Relaxed crystal structures

LiBa2MoO6 (Fm-3m), relaxed in r2SCAN+U:
{"group": "Fm-3m", "cell": {"a": 8.165}, "sites": [["Ba", "8c", 0.25, 0.25, 0.25], ["Li", "4a", 0, 0, 0], ["Mo", "4b", 0.5, 0.5, 0.5], ["O", "24e", 0.2654, 0, 0]]}

TlBiMoO6 (Cm), relaxed in r2SCAN+U:
{"group": "Cm", "cell": {"a": 5.658, "b": 5.619, "c": 8.665, "beta": 100.92}, "sites": [["Mo", "2a", 0, 0, 0], ["Tl", "2a", 0.8198, 0, 0.4068], ["Bi", "2a", 0.4615, 0, 0.6794], ["O", "4b", 0.1921, 0.2436, -0.0055], ["O", "2a", -0.0143, 0, 0.2112], ["O", "2a", 0.8577, 0, 0.7866], ["O", "4b", 0.1023, 0.2585, 0.5257]]}

TlBiMoO6 (Fmm2), relaxed in r2SCAN+U:
{"group": "Fmm2", "cell": {"a": 5.764, "b": 5.924, "c": 15.643}, "sites": [["Mo", "4a", 0, 0, 0], ["Tl", "4a", 0, 0, 0.6753], ["Bi", "4a", 0, 0, 0.3122], ["O", "8b", 0.25, 0.25, 0.2415], ["O", "8d", 0.2459, 0, 0.068], ["O", "8c", 0, 0.2328, 0.9306]]}

Bi2MoO6 (I-42m), relaxed in r2SCAN+U:
{"group": "I-42m", "cell": {"a": 4.207, "c": 15.91}, "sites": [["Mo", "2a", 0, 0, 0], ["Bi", "4e", 0, 0, 0.3195], ["O", "4d", 0, 0.5, 0.25], ["O", "8i", 0.2349, 0.2349, 0.0678]]}

NaBiMoO6 (R3), relaxed in r2SCAN+U:
{"group": "R3", "cell": {"a": 5.453, "c": 13.699}, "sites": [["Bi", "3a", 0, 0, 0], ["Mo", "3a", 0, 0, 0.5009], ["Na", "3a", 0, 0, 0.2379], ["O", "9b", 0.5804, 0.9798, 0.2536], ["O", "9b", 0.4306, 0.0113, 0.762]]}

NaBiO3 (R3c), relaxed in r2SCAN+U:
{"group": "R3c", "cell": {"a": 5.673, "c": 14.167}, "sites": [["Bi", "6a", 0, 0, 0], ["Na", "6a", 0, 0, 0.2265], ["O", "18b", 0.5973, -0.0152, 0.2603]]}
